Relaxed surfaces of SrNbO3 (Cmcm)

Miller indices refer to the conventional cell with roughly a = 4.0 Å, b = 64.7 Å, c = 4.1 Å. A slab's termination, or an adsorbate's site, needn't be the most stable one. Unless it was free, the lattice is the bulk crystal's, which may come from another functional.

A (191) slab (32 Nb, 96 O and 32 Sr atoms), relaxed in r2SCAN with the first 60 atoms held:
160
Lattice="5.7132 0 0 1.2859 34.9348 0 0 0 26.0685" pbc="T T F"
O 2.008 1.611 11.24
Sr 3.357 20.953 11.214
Sr 4.865 1.766 11.301
O 6.214 21.186 11.306
Nb 0.564 5.916 11.408
O 1.913 25.642 11.534
O 4.77 25.644 11.534
O 1.976 10.246 11.585
O 4.833 10.244 11.584
Nb 3.389 14.485 11.727
Nb 6.182 29.908 11.686
O 1.881 34.147 11.827
O 4.738 34.15 11.828
O 1.945 18.751 11.879
O 4.801 18.75 11.878
Nb 2.008 3.542 12.005
Sr 3.42 7.693 12.111
O 3.357 23.208 12.106
O 0.564 7.848 12.172
Sr 6.214 23.44 12.198
Sr 6.245 16.298 12.444
Sr 3.325 31.823 12.443
O 6.182 31.795 12.432
O 3.389 16.372 12.473
O 4.865 5.524 12.788
O 2.008 5.558 12.802
Nb 0.564 9.682 12.898
Nb 3.357 25.109 12.858
O 1.913 29.379 13.012
O 4.77 29.376 13.011
O 1.976 13.967 13.057
O 4.833 13.964 13.056
Nb 3.389 18.234 13.21
Nb 6.182 33.66 13.17
O 3.452 2.849 13.266
O 0.595 2.884 13.28
O 0.564 11.548 13.636
Sr 3.42 11.52 13.625
O 3.357 26.971 13.595
Sr 6.214 27.045 13.625
O 4.896 0.56 13.896
Sr 6.245 19.902 13.87
Sr 2.04 0.715 13.958
O 3.389 20.135 13.962
Nb 3.452 4.865 14.064
O 2.008 9.193 14.24
O 4.865 9.195 14.241
O 1.945 24.593 14.19
O 4.801 24.591 14.19
Nb 3.357 28.857 14.342
Nb 0.564 13.434 14.383
O 1.976 17.699 14.534
O 4.833 17.7 14.535
O 1.913 33.099 14.484
O 4.77 33.096 14.483
Nb 4.896 2.491 14.661
Sr 0.595 6.642 14.767
O 3.452 6.797 14.828
O 6.245 22.157 14.762
Sr 3.389 22.389 14.854
O 2.687 22.582 7.642
O 3.333 5.296 7.832
O 5.67 14.569 7.806
O 3.871 29.874 7.834
O 0.47 5.297 8.091
Nb 3.342 20.917 8.146
O 4.835 2.859 8.171
O 2.431 15.943 8.249
O 1.446 31.347 8.213
Nb 4.905 1.006 8.251
Sr 1.958 3.444 8.438
Sr 3.577 13.625 8.401
Sr 6.017 29.015 8.376
Sr 6.252 22.071 8.784
Nb 3.281 6.883 8.884
O 0.625 0.082 9.041
Nb 0.791 15.615 9.028
O 4.73 26.762 9.022
O 1.848 26.863 9.032
Nb 3.065 31.006 9.004
O 3.483 0.206 9.135
O 4.848 11.433 9.116
O 1.994 11.53 9.102
Nb 4.837 4.779 9.173
O 2.014 19.949 9.244
O 4.798 19.932 9.164
Sr 3.229 24.651 9.168
O 3.4 8.95 9.392
Sr 0.491 9.181 9.617
O 6.251 24.282 9.592
O 6.145 17.4 9.758
Sr 3.524 17.524 9.787
O 3.43 32.76 9.83
Sr 6.054 32.878 9.842
O 4.855 6.751 10.132
Nb 3.38 10.797 10.087
Nb 6.165 26.162 10.057
O 1.948 6.682 10.168
O 4.677 15.088 10.325
O 4.932 30.493 10.275
O 3.362 3.902 10.527
O 1.717 14.774 10.521
Nb 6.243 19.345 10.486
O 2.152 30.159 10.48
Nb 3.295 34.721 10.516
O 0.53 3.952 10.578
Sr 3.325 27.901 10.908
Sr 0.519 12.529 10.969
O 3.441 12.606 11.123
O 6.13 28.013 11.055
O 3.305 30.737 14.946
O 0.616 15.33 15.014
Sr 6.227 30.814 15.1
Sr 3.421 15.442 15.16
O 2.098 4.506 15.541
O 4.929 4.455 15.491
O 5.029 28.569 15.548
Nb 3.451 8.622 15.553
O 4.593 13.183 15.588
Nb 6.216 23.997 15.582
O 2.069 28.254 15.744
O 1.813 12.85 15.794
O 0.605 1.657 15.936
O 3.512 1.725 15.901
Nb 6.294 17.181 16.012
Nb 3.366 32.545 15.981
Sr 0.692 10.464 16.226
O 3.316 10.583 16.239
Sr 3.222 25.818 16.281
O 6.314 25.943 16.31
O 6.208 19.061 16.476
Sr 6.255 34.161 16.451
O 3.346 34.393 16.676
O 4.731 23.394 16.824
Nb 0.623 3.629 16.896
O 1.977 8.202 16.933
Sr 3.517 18.692 16.9
O 1.948 23.41 16.904
O 4.835 8.326 17.027
O 4.898 16.48 17.036
O 2.016 16.58 17.047
Nb 5.955 27.728 17.04
O 4.752 31.813 16.966
O 1.897 31.91 16.952
Nb 3.681 12.337 17.064
Nb 2.179 1.525 17.185
Sr 6.207 21.272 17.285
Sr 3.502 4.964 17.631
Sr 0.729 14.328 17.692
Sr 3.169 29.718 17.667
Nb 0.555 7.402 17.817
O 4.315 27.4 17.82
O 0.625 5.549 17.898
O 5.3 11.995 17.856
Nb 3.404 22.426 17.923
O 4.99 3.111 17.977
O 2.127 3.112 18.237
O 2.875 13.469 18.234
O 1.076 28.774 18.263
O 4.059 20.76 18.427

A (0 14 1) slab (32 Nb, 96 O and 32 Sr atoms), relaxed in r2SCAN with the first 60 atoms held:
160
Lattice="4.0174 0 0 -2.0087 43.1714 0 0 0 27.8451" pbc="T T F"
O 0 18.469 11.689
Nb 0 39.97 11.763
O 2.009 39.975 11.758
O 0 21.287 11.921
Sr 2.009 42.774 12.008
O 0 24.138 12.125
O 0 2.5 12.171
Nb 2.009 2.507 12.165
Sr 2.009 8.545 12.278
O 0 26.904 12.403
O 0 30.008 12.385
Sr 0 5.195 12.511
Nb 0 11.233 12.624
O 2.009 11.241 12.617
O 0 32.773 12.664
Sr 2.009 14.138 12.781
O 0 35.625 12.867
Nb 0 16.942 13.025
O 2.009 16.937 13.03
O 0 38.443 13.099
Sr 2.009 19.829 13.198
O 0 41.311 13.289
Nb 0 22.654 13.424
O 2.009 1.001 13.483
O 2.009 22.623 13.451
Sr 2.009 25.601 13.543
O 2.009 3.838 13.699
Nb 0 28.377 13.813
O 2.009 6.721 13.874
O 2.009 28.27 13.907
O 2.009 31.318 13.938
O 0 9.695 13.971
Nb 0 31.21 14.032
O 0 12.578 14.147
Sr 2.009 33.986 14.302
O 0 15.415 14.362
Nb 0 36.933 14.421
O 2.009 36.965 14.394
O 0 18.277 14.557
Sr 2.009 39.758 14.648
O 0 21.144 14.746
Nb 0 42.645 14.82
O 2.009 42.651 14.815
O 0 23.963 14.978
Sr 0 2.278 15.064
O 0 5.175 15.228
Nb 2.009 5.183 15.221
O 0 26.814 15.181
Sr 2.009 11.221 15.334
O 0 32.684 15.442
O 0 29.579 15.46
Sr 0 7.871 15.567
Nb 0 13.909 15.681
O 2.009 13.916 15.674
O 0 35.449 15.72
Sr 2.009 16.813 15.838
O 0 38.3 15.924
Nb 0 19.618 16.082
O 2.009 19.612 16.087
O 0 41.119 16.156
O 0 29.428 7.459
O 2.009 23.013 7.628
Nb 0 22.996 7.932
O 2.009 1.574 8.206
Sr 2.009 28.157 8.227
O 0 10.026 8.345
O 0 7.016 8.434
O 0 12.843 8.723
Nb 0 30.791 8.702
Sr 2.009 33.626 8.687
O 2.009 30.984 8.773
O 0 15.77 8.88
O 0 18.613 8.959
Sr 2.009 11.424 9.083
O 0 21.558 9.125
O 2.009 36.934 9.147
O 2.009 42.921 9.146
Nb 0 43.09 9.076
O 0 24.323 9.22
O 0 34.913 9.174
Nb 0 36.849 9.211
Sr 2.009 40.145 9.157
O 0 27.157 9.326
Sr 0 2.43 9.432
Sr 2.009 6.11 9.435
Nb 0 8.601 9.46
Sr 2.009 17.055 9.563
O 2.009 8.58 9.716
Nb 0 14.246 9.887
O 0 32.458 9.966
O 2.009 14.259 10.201
O 0 38.567 10.214
Nb 0 19.852 10.261
O 0 41.403 10.372
O 2.009 20.041 10.498
O 2.009 3.943 10.707
Sr 2.009 22.754 10.655
Nb 0 25.708 10.72
O 2.009 0.967 10.829
O 2.009 28.629 10.83
O 2.009 25.541 10.855
Nb 0 28.544 10.904
O 0 7.087 11.117
O 0 9.925 11.149
O 2.009 34.285 11.202
Nb 0 34.266 11.251
Sr 2.009 31.339 11.404
O 0 12.831 11.546
O 0 15.58 11.659
Sr 2.009 37.105 11.79
Sr 2.009 22.483 16.055
O 2.009 0.836 16.186
O 2.009 3.585 16.299
Sr 2.009 28.248 16.441
Nb 0 25.321 16.594
O 2.009 25.302 16.643
O 2.009 6.491 16.696
O 2.009 9.329 16.728
Nb 0 31.043 16.941
O 0 15.449 17.016
O 2.009 30.958 17.015
O 2.009 34.046 16.99
O 0 12.473 17.139
Nb 0 33.879 17.125
Sr 2.009 36.834 17.19
O 2.009 39.546 17.348
O 0 18.184 17.473
O 0 2.157 17.645
O 0 21.02 17.631
Nb 0 39.735 17.584
O 0 27.13 17.879
Nb 2.009 2.17 17.958
O 0 7.836 18.129
Sr 2.009 42.532 18.282
Nb 2.009 7.815 18.385
Sr 0 10.306 18.41
Sr 2.009 13.986 18.414
O 0 32.43 18.519
Nb 0 22.738 18.634
O 0 35.265 18.625
O 2.009 16.666 18.699
Sr 2.009 19.442 18.688
O 2.009 22.653 18.699
O 0 24.675 18.671
O 0 38.029 18.72
Sr 0 4.992 18.762
Nb 0 16.497 18.769
O 0 40.975 18.886
O 2.009 0.646 18.965
O 2.009 3.573 19.122
O 2.009 28.603 19.073
Nb 0 28.796 19.143
Sr 2.009 25.961 19.159
O 2.009 9.4 19.411
O 2.009 6.39 19.5
O 0 14.842 19.639
Sr 2.009 31.43 19.618
Nb 0 36.592 19.913
O 2.009 36.574 20.218
O 0 30.16 20.386

A (041) slab (24 Nb, 72 O and 24 Sr atoms), relaxed in r2SCAN:
120
Lattice="4.0174 0 0 -2.0087 33.4847 0 0 0 28.6651" pbc="T T F"
O 2.009 11.795 8.019
O 0 9.862 8.208
Nb 2.009 9.916 8.249
Sr 2.009 32.766 8.403
O 2.009 7.913 8.592
O 0 31.306 8.67
O 0 24.645 9.015
O 0 5.964 9.138
Nb 2.009 6.009 9.174
Sr 0 12.276 9.342
Sr 2.009 23.221 9.525
O 2.009 29.357 9.528
O 2.009 0.288 9.588
Nb 0 29.511 9.625
O 2.009 4.031 9.788
O 0 20.937 9.929
O 0 2.103 10.236
Nb 2.009 2.125 10.22
O 2.009 10.205 10.16
Sr 0 8.386 10.433
O 0 27.458 10.411
Sr 2.009 19.239 10.493
Nb 0 25.57 10.639
Nb 0 31.808 10.726
O 0 17.482 10.756
O 2.009 25.453 10.841
O 2.009 32.042 10.763
O 2.009 6.569 11.01
Sr 2.009 15.444 11.214
O 0 23.506 11.324
Sr 0 4.524 11.507
O 2.009 12.972 11.552
O 0 29.876 11.616
Nb 0 21.583 11.772
O 2.009 21.575 11.796
Nb 2.009 10.949 12.02
O 0 10.951 12.03
Sr 2.009 28.125 11.998
O 2.009 2.338 12.124
O 0 19.661 12.458
O 2.009 9.015 12.633
Sr 0 0.509 12.716
Nb 0 17.627 12.694
O 2.009 17.634 12.732
O 0 25.782 12.733
O 0 15.589 12.948
O 0 32.415 12.885
O 0 6.997 12.963
Nb 2.009 6.997 12.971
Sr 2.009 24.102 13.182
O 2.009 4.955 13.339
Sr 0 13.182 13.458
Nb 0 30.42 13.636
O 0 22.147 13.714
O 2.009 30.231 13.659
O 0 3.105 14.023
O 2.009 11.558 13.976
O 0 28.349 14.033
Nb 2.009 3.061 14.07
Sr 2.009 20.166 14.267
Sr 0 9.376 14.399
O 2.009 1.193 14.632
O 2.009 26.438 14.642
Nb 0 26.481 14.596
O 0 17.985 14.689
O 2.009 7.395 14.951
Nb 0 32.607 15.029
O 2.009 32.796 15.006
Sr 2.009 16.36 15.207
O 0 24.587 15.326
Sr 0 5.44 15.483
O 2.009 13.953 15.717
Nb 0 22.545 15.695
O 2.009 22.546 15.702
O 0 30.612 15.781
O 2.009 3.76 15.932
O 0 11.908 15.933
Sr 2.009 29.033 15.949
Nb 2.009 11.916 15.971
O 0 20.528 16.032
O 2.009 9.881 16.207
O 0 27.205 16.541
Nb 0 18.593 16.646
O 2.009 18.591 16.635
Sr 0 1.417 16.668
O 0 7.967 16.869
Nb 2.009 7.959 16.893
O 0 33.151 17.05
O 0 16.57 17.113
Sr 2.009 25.018 17.158
O 2.009 6.036 17.341
Sr 0 14.098 17.451
O 0 22.973 17.655
O 0 4.089 17.825
O 2.009 12.06 17.909
O 2.009 30.985 17.902
Nb 0 31.219 17.939
Nb 2.009 3.972 18.026
Sr 0 10.303 18.172
Sr 2.009 21.156 18.232
O 2.009 2.085 18.254
Nb 0 27.418 18.445
O 2.009 27.44 18.429
O 0 19.337 18.505
O 2.009 8.605 18.736
O 0 25.511 18.877
Nb 2.009 0.031 19.04
O 0 0.185 19.137
Sr 0 6.322 19.141
O 0 29.255 19.077
Sr 2.009 17.266 19.323
Nb 0 23.534 19.491
O 2.009 23.578 19.527
O 2.009 4.897 19.65
O 0 31.721 19.995
O 0 21.629 20.073
Sr 2.009 30.261 20.262
Nb 0 19.626 20.416
O 2.009 19.68 20.457
O 0 17.747 20.646

A (0 12 1) slab (32 Nb, 96 O and 32 Sr atoms), relaxed in r2SCAN with the first 60 atoms held:
160
Lattice="4.0174 0 0 -2.0087 40.6111 0 0 0 28.0802" pbc="T T F"
Nb 0 8.36 11.785
O 2.009 8.354 11.789
O 0 18.34 11.915
Sr 2.009 28.552 11.871
O 0 38.715 11.863
O 0 21.437 12.13
O 0 1.062 12.182
Sr 2.009 11.226 12.174
Nb 0 31.417 12.26
O 2.009 31.423 12.255
O 0 3.924 12.575
Nb 0 14.026 12.613
O 2.009 13.993 12.638
O 0 24.174 12.616
Sr 2.009 34.196 12.714
O 0 6.737 13.003
Sr 2.009 16.956 12.953
O 0 27.002 13.034
Nb 0 37.08 13.09
O 2.009 37.072 13.096
O 0 9.576 13.412
Nb 0 19.703 13.431
O 2.009 19.589 13.517
O 0 29.795 13.477
Sr 2.009 39.734 13.637
Sr 2.009 2.481 13.657
O 0 12.421 13.817
O 2.009 22.626 13.777
Nb 0 22.512 13.863
O 0 32.64 13.882
Nb 0 5.136 14.205
O 2.009 5.144 14.198
O 0 15.214 14.26
Sr 2.009 25.26 14.341
O 0 35.478 14.291
Sr 2.009 8.02 14.58
O 0 18.042 14.678
Nb 0 28.19 14.681
O 2.009 28.223 14.657
O 0 38.292 14.719
Nb 0 10.798 15.034
O 2.009 10.792 15.039
O 2.009 0.542 15.112
Sr 2.009 30.99 15.12
O 0 20.778 15.164
O 0 3.5 15.432
Sr 2.009 13.664 15.423
O 0 23.875 15.379
Nb 0 33.855 15.509
O 2.009 33.861 15.505
O 0 6.362 15.824
O 2.009 16.431 15.887
Nb 0 16.464 15.862
O 0 26.612 15.866
Sr 2.009 36.634 15.964
Sr 2.009 19.394 16.203
O 0 9.175 16.252
O 0 29.44 16.283
Nb 0 39.518 16.339
O 2.009 39.51 16.345
O 2.009 0.476 7.461
Nb 0 0.268 7.806
O 0 30.634 7.982
Sr 2.009 19.78 8.119
Sr 2.009 3.062 8.241
O 0 9.934 8.152
O 0 12.947 8.195
O 0 33.53 8.327
O 2.009 5.976 8.492
Nb 0 5.914 8.606
O 0 21.1 8.594
Nb 0 23.022 8.582
O 2.009 23.11 8.58
Sr 2.009 32.105 8.594
O 0 15.658 8.751
Sr 2.009 26.184 8.836
Nb 0 29.152 9.046
Sr 2.009 8.838 9.076
O 0 18.605 9.074
O 2.009 28.837 9.065
O 0 36.414 9.092
Nb 0 11.452 9.224
Sr 2.009 14.163 9.161
O 2.009 39.633 9.214
O 0 1.627 9.25
O 2.009 11.462 9.529
O 0 4.362 9.727
O 0 24.64 9.698
Nb 0 34.683 9.752
O 2.009 34.636 10.041
O 0 7.284 10.074
Nb 0 16.897 10.052
O 2.009 16.943 10.23
O 0 27.323 10.224
Sr 2.009 37.33 10.228
Sr 2.009 0.068 10.528
O 2.009 20.197 10.519
Nb 0 20.011 10.648
O 0 10.111 10.837
O 0 29.999 10.815
Nb 0 2.721 10.931
O 2.009 2.745 10.927
O 0 12.88 11.016
O 0 33.036 11.144
Sr 2.009 22.869 11.259
Sr 2.009 5.574 11.425
Nb 0 25.784 11.437
O 2.009 25.772 11.418
O 0 15.713 11.64
O 0 35.791 11.652
O 0 12.052 16.507
Sr 0 1.455 16.643
O 0 32.184 16.561
Nb 0 22.174 16.72
O 2.009 22.053 16.763
O 0 14.82 16.926
O 0 35.132 17.044
Sr 2.009 4.882 17.098
O 2.009 25.128 17.09
Nb 0 25.029 17.159
O 0 17.81 17.384
O 0 37.901 17.358
Nb 0 7.578 17.482
O 2.009 7.567 17.475
Sr 2.009 27.966 17.555
O 2.009 30.636 17.787
Sr 2.009 10.675 17.954
Nb 0 30.724 18.018
O 2.009 0.072 18.065
O 2.009 13.303 18.089
O 0 20.603 18.061
Nb 0 13.338 18.402
O 0 23.22 18.464
O 0 5.887 18.572
O 2.009 36.397 18.568
O 0 26.536 18.739
Nb 0 36.299 18.878
Nb 0 18.796 19.014
O 2.009 18.99 19.014
O 0 29.018 18.981
Sr 2.009 33.448 18.984
Nb 2.009 1.769 19.141
O 0 8.65 19.13
O 0 11.637 19.11
O 0 1.75 19.191
Sr 2.009 38.972 19.157
Sr 2.009 21.95 19.262
O 0 31.986 19.332
O 2.009 3.659 19.398
Sr 2.009 16.008 19.691
O 0 14.55 19.783
Nb 0 24.932 19.85
O 0 34.781 19.857
O 0 37.797 19.992
Sr 2.009 7.652 20.078
O 2.009 24.491 20.111
O 0 17.452 20.268
Sr 0 4.268 20.43
Nb 0 27.648 20.451
O 2.009 27.747 20.738
